Relaxed surfaces of ZrScAl19B42 (Pm)

Miller indices refer to the conventional cell with roughly a = 7.9 Å, b = 10.0 Å, c = 7.9 Å, beta = 120.0°. A slab's termination, or an adsorbate's site, needn't be the most stable one. Unless it was free, the lattice is the bulk crystal's, which may come from another functional.

A (010) slab (38 Al, 84 B, 2 Sc and 2 Zr atoms), relaxed in r2SCAN with the first 63 atoms held:
126
Lattice="7.9226 0 0 3.9503 6.8844 0 0 0 33.3508" pbc="T T F"
Al 5.116 0.971 12.496
Al 2.236 1.972 12.496
Sc 7.343 2.958 12.496
Al 4.537 3.965 12.496
Al 9.612 4.917 12.496
Al 6.766 5.869 12.496
Zr 3.961 6.859 12.496
B 3.406 0.664 14.209
B 3.945 2.289 14.205
B 5.633 2.624 14.235
B 9.062 3.302 14.232
B 2.837 3.593 14.216
B 6.216 4.26 14.249
B 7.917 4.609 14.232
B 8.465 6.241 14.212
B 1.717 0.327 14.263
B 6.779 1.307 14.267
B 8.494 1.648 14.266
B 3.386 5.225 14.268
B 5.089 5.574 14.281
B 10.163 6.535 14.26
Al 5.099 0.985 15.838
Al 2.252 1.968 15.839
Al 7.352 2.949 15.84
Al 4.526 3.939 15.842
Al 9.611 4.917 15.841
Al 6.78 5.895 15.841
Al 7.922 0.005 15.858
B 1.693 0.326 17.492
B 3.391 0.653 17.492
B 6.789 1.316 17.492
B 8.486 1.637 17.492
B 3.96 2.298 17.492
B 5.661 2.626 17.492
B 9.047 3.27 17.492
B 2.819 3.611 17.492
B 6.218 4.266 17.492
B 7.919 4.588 17.492
B 3.384 5.248 17.492
B 5.084 5.569 17.492
B 8.483 6.227 17.492
B 10.178 6.566 17.492
Al 7.922 0.005 19.127
Al 5.099 0.985 19.146
Al 2.252 1.968 19.146
Al 7.352 2.949 19.145
Al 4.526 3.939 19.142
Al 9.611 4.917 19.144
Al 6.78 5.895 19.144
B 1.717 0.327 20.722
B 6.779 1.307 20.718
B 8.494 1.648 20.719
B 5.633 2.624 20.75
B 6.216 4.26 20.736
B 3.386 5.225 20.717
B 5.089 5.574 20.703
B 10.163 6.535 20.725
B 3.406 0.664 20.776
B 3.945 2.289 20.78
B 9.062 3.302 20.753
B 2.837 3.593 20.769
B 7.917 4.609 20.753
B 8.465 6.241 20.773
B 1.703 0.334 7.597
B 3.396 0.658 7.635
B 6.784 1.312 7.577
B 8.493 1.644 7.577
B 3.958 2.294 7.635
B 5.655 2.618 7.615
B 9.049 3.279 7.62
B 2.829 3.608 7.638
B 6.217 4.265 7.617
B 7.918 4.593 7.621
B 3.386 5.24 7.596
B 5.091 5.569 7.598
B 8.478 6.227 7.641
B 10.175 6.556 7.6
Al 7.927 0.011 9.015
Al 5.108 0.978 9.076
Al 2.247 1.97 9.076
Al 7.349 2.935 9.051
Al 4.53 3.94 9.074
Al 9.618 4.919 9.077
Al 6.771 5.901 9.076
B 1.727 0.326 10.788
B 6.773 1.304 10.768
B 8.503 1.651 10.771
B 5.625 2.624 10.826
B 9.07 3.306 10.831
B 6.214 4.263 10.81
B 7.921 4.616 10.834
B 3.383 5.216 10.783
B 5.094 5.569 10.765
B 10.157 6.532 10.792
B 3.41 0.663 10.869
B 3.945 2.288 10.873
B 2.838 3.59 10.851
B 8.465 6.241 10.853
Al 5.109 0.976 22.503
Al 2.244 1.97 22.502
Sc 7.346 2.958 22.489
Al 4.532 3.952 22.505
Al 9.61 4.914 22.505
Al 6.774 5.875 22.504
Zr 3.957 6.861 22.476
B 3.946 2.287 24.147
B 1.725 0.328 24.215
B 3.406 0.662 24.157
B 6.77 1.305 24.217
B 8.504 1.65 24.215
B 5.627 2.622 24.19
B 9.068 3.3 24.184
B 2.835 3.591 24.179
B 6.213 4.265 24.203
B 7.921 4.616 24.163
B 3.381 5.215 24.207
B 5.093 5.565 24.235
B 8.467 6.24 24.176
B 10.157 6.535 24.213
Al 0.005 0.004 25.888
Al 5.091 0.978 25.897
Al 2.257 1.976 25.897
Al 7.347 2.956 25.872
Al 4.524 3.926 25.908
Al 9.609 4.916 25.894
Al 6.784 5.9 25.903

A (010) slab (38 Al, 84 B, 2 Sc and 2 Zr atoms), relaxed in r2SCAN with the first 63 atoms held:
126
Lattice="7.9226 0 0 3.9503 6.8844 0 0 0 33.2758" pbc="T T F"
Al 7.922 0.005 12.421
Al 5.099 0.985 12.441
Al 2.252 1.968 12.441
Al 7.352 2.949 12.44
Al 4.526 3.939 12.437
Al 9.611 4.917 12.438
Al 6.78 5.895 12.439
B 1.717 0.327 14.017
B 6.779 1.307 14.012
B 8.494 1.648 14.014
B 5.633 2.624 14.045
B 9.062 3.302 14.048
B 6.216 4.26 14.03
B 7.917 4.609 14.047
B 3.386 5.225 14.012
B 5.089 5.574 13.998
B 10.163 6.535 14.019
B 3.406 0.664 14.071
B 3.945 2.289 14.074
B 2.837 3.593 14.064
B 8.465 6.241 14.068
Al 5.116 0.971 15.783
Al 2.236 1.972 15.783
Sc 7.343 2.958 15.783
Al 4.537 3.965 15.783
Al 9.612 4.917 15.783
Al 6.766 5.869 15.783
Zr 3.961 6.859 15.783
B 3.406 0.664 17.496
B 3.945 2.289 17.492
B 5.633 2.624 17.522
B 9.062 3.302 17.519
B 2.837 3.593 17.503
B 6.216 4.26 17.536
B 7.917 4.609 17.519
B 8.465 6.241 17.499
B 10.163 6.535 17.547
B 1.717 0.327 17.55
B 6.779 1.307 17.555
B 8.494 1.648 17.553
B 3.386 5.225 17.555
B 5.089 5.574 17.569
Al 7.922 0.005 19.145
Al 5.099 0.985 19.126
Al 2.252 1.968 19.126
Al 7.352 2.949 19.127
Al 4.526 3.939 19.13
Al 9.611 4.917 19.128
Al 6.78 5.895 19.128
B 1.693 0.326 20.78
B 3.391 0.653 20.78
B 6.789 1.316 20.78
B 8.486 1.637 20.78
B 3.96 2.298 20.78
B 5.661 2.626 20.78
B 9.047 3.27 20.78
B 2.819 3.611 20.78
B 6.218 4.266 20.78
B 7.919 4.588 20.78
B 3.384 5.248 20.78
B 5.084 5.569 20.78
B 8.483 6.227 20.78
B 10.178 6.566 20.78
B 1.698 0.337 7.598
B 3.397 0.665 7.622
B 6.787 1.322 7.591
B 8.489 1.65 7.591
B 3.957 2.305 7.625
B 5.656 2.634 7.609
B 9.05 3.288 7.609
B 2.826 3.615 7.616
B 6.218 4.271 7.608
B 7.918 4.6 7.616
B 3.385 5.254 7.599
B 5.087 5.583 7.596
B 8.478 6.239 7.616
B 10.175 6.568 7.597
Al 7.922 0.012 9.032
Al 7.355 2.952 9.047
Al 5.101 0.992 9.058
Al 2.253 1.973 9.059
Al 4.521 3.953 9.055
Al 9.618 4.93 9.057
Al 6.778 5.908 9.056
B 1.695 0.329 10.822
B 6.79 1.315 10.809
B 8.487 1.638 10.809
B 5.659 2.624 10.839
B 9.049 3.275 10.84
B 6.217 4.267 10.835
B 7.917 4.591 10.838
B 3.386 5.247 10.816
B 5.084 5.572 10.817
B 10.177 6.563 10.824
B 3.392 0.655 10.852
B 3.96 2.298 10.855
B 2.822 3.61 10.852
B 8.481 6.23 10.853
Al 7.92 0.016 22.44
Al 5.115 0.984 22.445
Al 2.234 1.97 22.445
Al 4.53 3.943 22.427
Al 9.615 4.919 22.437
Al 6.774 5.896 22.427
Al 7.356 2.94 22.462
B 1.699 0.322 24.03
B 3.411 0.665 24.018
B 3.938 2.293 24.009
B 2.831 3.595 23.992
B 6.222 4.262 23.992
B 7.905 4.608 24.018
B 3.398 5.236 23.989
B 5.077 5.583 23.974
B 8.474 6.243 23.996
B 10.183 6.536 24.035
B 6.792 1.301 24.078
B 8.482 1.645 24.076
B 5.64 2.633 24.055
B 9.048 3.306 24.054
Al 5.119 0.99 25.842
Al 2.22 1.956 25.849
Al 4.383 3.83 25.782
Al 9.585 4.929 25.841
Al 6.865 5.975 25.761
Sc 7.313 3.03 25.89
Zr 3.983 6.776 25.884

A (12-1) slab (57 Al, 126 B, 3 Sc and 3 Zr atoms), relaxed in r2SCAN with the first 78 atoms held:
189
Lattice="7.9482 0 0 -0.0291 16.9767 0 0 0 28.4841" pbc="T T F"
B 3.953 0.836 11.788
B 3.949 12.19 11.849
Al 7.915 14.999 11.825
B 2.241 11.921 12.044
B 0.575 0.294 12.144
B 2.256 6.317 12.136
Al 6.231 9.097 12.058
Al 4.534 3.17 12.236
B 6.806 0.025 12.337
B 0.542 6.028 12.306
B 6.794 11.397 12.426
Al 2.81 14.22 12.412
Al 1.12 8.307 12.631
B 5.089 11.127 12.623
B 5.114 5.525 12.713
B 3.377 16.471 12.744
Al 7.357 2.362 12.824
B 3.408 5.248 12.906
B 1.675 16.194 12.906
B 1.689 10.597 13.009
Al 5.655 13.43 12.992
B 7.937 4.693 13.241
Al 3.955 7.528 13.222
B -0.016 10.339 13.197
B 6.216 15.661 13.311
Al 2.287 1.561 13.407
B 6.254 4.45 13.431
B 4.502 15.41 13.534
B 4.523 9.806 13.585
Al 0.544 12.629 13.572
B 2.814 3.911 13.819
Al 6.798 6.73 13.783
B 2.824 9.544 13.775
B 1.126 14.868 13.888
Sc 5.096 0.789 13.97
B 1.128 3.661 13.997
B 7.367 14.6 14.092
B 7.361 9.019 14.158
Al 3.381 11.833 14.154
B 5.658 3.154 14.395
Al 1.695 5.936 14.357
B 5.665 8.751 14.353
B 3.949 14.11 14.517
Zr -0.001 16.974 14.546
B 3.953 2.88 14.595
B 2.253 8.227 14.735
Al 6.231 11.042 14.728
B 2.265 13.855 14.69
Al 4.533 5.138 14.941
B 0.555 7.965 14.925
B 0.575 2.374 15.001
B 6.774 13.321 15.084
Al 2.793 16.208 15.104
B 6.806 2.108 15.198
B 5.094 7.431 15.314
Al 1.12 10.253 15.304
B 5.087 13.074 15.267
Al 7.369 4.339 15.519
B 3.388 7.173 15.502
B 3.406 1.558 15.578
B 1.669 12.539 15.628
Al 5.675 15.404 15.689
B 1.704 1.318 15.792
B 7.913 12.265 15.827
B -0.011 6.642 15.888
Al 3.955 9.452 15.864
Al 2.271 3.55 16.097
B 6.23 6.374 16.084
B 6.245 0.769 16.175
B 4.534 11.723 16.183
B 4.531 0.48 16.345
Al 0.545 14.599 16.275
B 2.818 11.454 16.376
B 2.834 5.849 16.465
Al 6.798 8.673 16.451
Al 5.109 2.76 16.67
B 1.129 5.579 16.662
B 1.126 16.954 16.752
B 3.35 12.905 7.722
B 1.757 12.578 7.81
B 6.14 11.968 8.19
Al 2.292 14.731 8.231
Al 0.525 8.958 8.338
B 4.508 11.721 8.28
Al 7.786 13.277 8.358
Al 5.079 13.921 8.525
B 1.084 11.181 8.616
B 2.827 0.094 8.67
B 7.341 10.913 8.816
B 1.171 16.764 8.777
Al 3.365 8.141 8.898
B 5.613 16.18 9.119
Al 1.738 1.952 9.164
B 3.937 10.325 9.19
B 3.974 15.951 9.256
Al 6.646 4.599 9.434
B 2.238 10.108 9.411
Al 4.574 1.177 9.477
B 0.642 3.914 9.543
B 2.227 4.273 9.514
Al 6.233 7.36 9.49
B 0.519 15.324 9.531
Al 7.289 0.46 9.629
Sc 1.077 6.362 9.725
B 6.786 15.067 9.702
B 6.771 9.565 9.808
Al 2.785 12.297 9.766
B 5.061 3.37 9.956
B 5.085 9.296 10.001
B 3.405 3.243 10.197
B 3.376 14.624 10.249
Zr 4.047 5.567 10.298
Al 5.659 11.528 10.29
B 1.656 8.783 10.422
B 1.674 14.335 10.414
B 7.914 2.621 10.458
B 6.248 2.364 10.626
B 7.922 8.505 10.633
B 6.217 13.783 10.738
Al 0.519 10.798 10.847
Al 2.23 16.589 10.778
B 4.519 13.545 10.95
B 4.527 7.979 11.033
B 2.81 7.668 11.148
B 2.804 1.957 11.184
B 1.12 1.679 11.338
B 1.104 12.987 11.309
Al 5.114 15.81 11.284
B 7.373 7.129 11.549
Al 3.377 9.938 11.464
B 7.348 12.727 11.488
B 5.66 1.108 11.625
Al 1.614 4.025 11.678
B 5.656 6.889 11.782
B 7.373 10.896 16.751
Al 3.431 13.766 16.81
B 5.657 10.618 16.928
B 7.363 16.687 16.912
B 5.674 5.037 17.006
Al 1.722 7.836 17.057
Al 7.898 1.977 17.248
B 3.973 4.775 17.186
B 3.954 16.09 17.184
B 2.266 10.095 17.345
B 2.268 15.821 17.348
B 0.551 9.8 17.507
B 0.555 4.232 17.568
Al 2.857 1.182 17.732
Al 4.572 7.028 17.711
B 6.805 3.99 17.766
B 5.108 9.272 17.918
B 6.777 15.417 17.895
B 3.398 3.426 18.082
B 3.435 9.007 18.137
B 5.116 15.171 18.078
Al 7.376 6.248 18.215
Sc 1.04 12.206 18.208
B 1.698 3.154 18.27
B 1.654 14.524 18.327
B 0.002 8.454 18.517
B -0.002 14.389 18.553
Al 2.291 5.482 18.73
B 6.261 8.197 18.722
Zr 4.001 11.449 18.664
B 6.232 2.703 18.797
Al 5.769 0.324 18.925
B 4.557 2.443 18.966
Al 6.78 10.374 18.99
B 2.842 13.507 18.984
B 4.435 13.86 18.974
Al 0.505 16.588 19.042
B 2.86 7.653 19.112
Al 6.377 13.14 19.097
B 1.096 1.844 19.292
B 1.167 7.418 19.306
Al 3.32 15.826 19.344
B 7.402 1.601 19.413
Al 1.754 9.605 19.587
B 3.902 1.012 19.739
B 5.696 6.82 19.671
B 2.274 0.712 19.852
B 4.023 6.548 19.853
Al 7.938 3.85 19.979
Al 5.237 4.55 20.042
B 0.576 6.03 20.236
Al 2.801 3.023 20.271
B 6.895 5.797 20.315
B 3.323 5.193 20.681
B 1.748 4.882 20.786
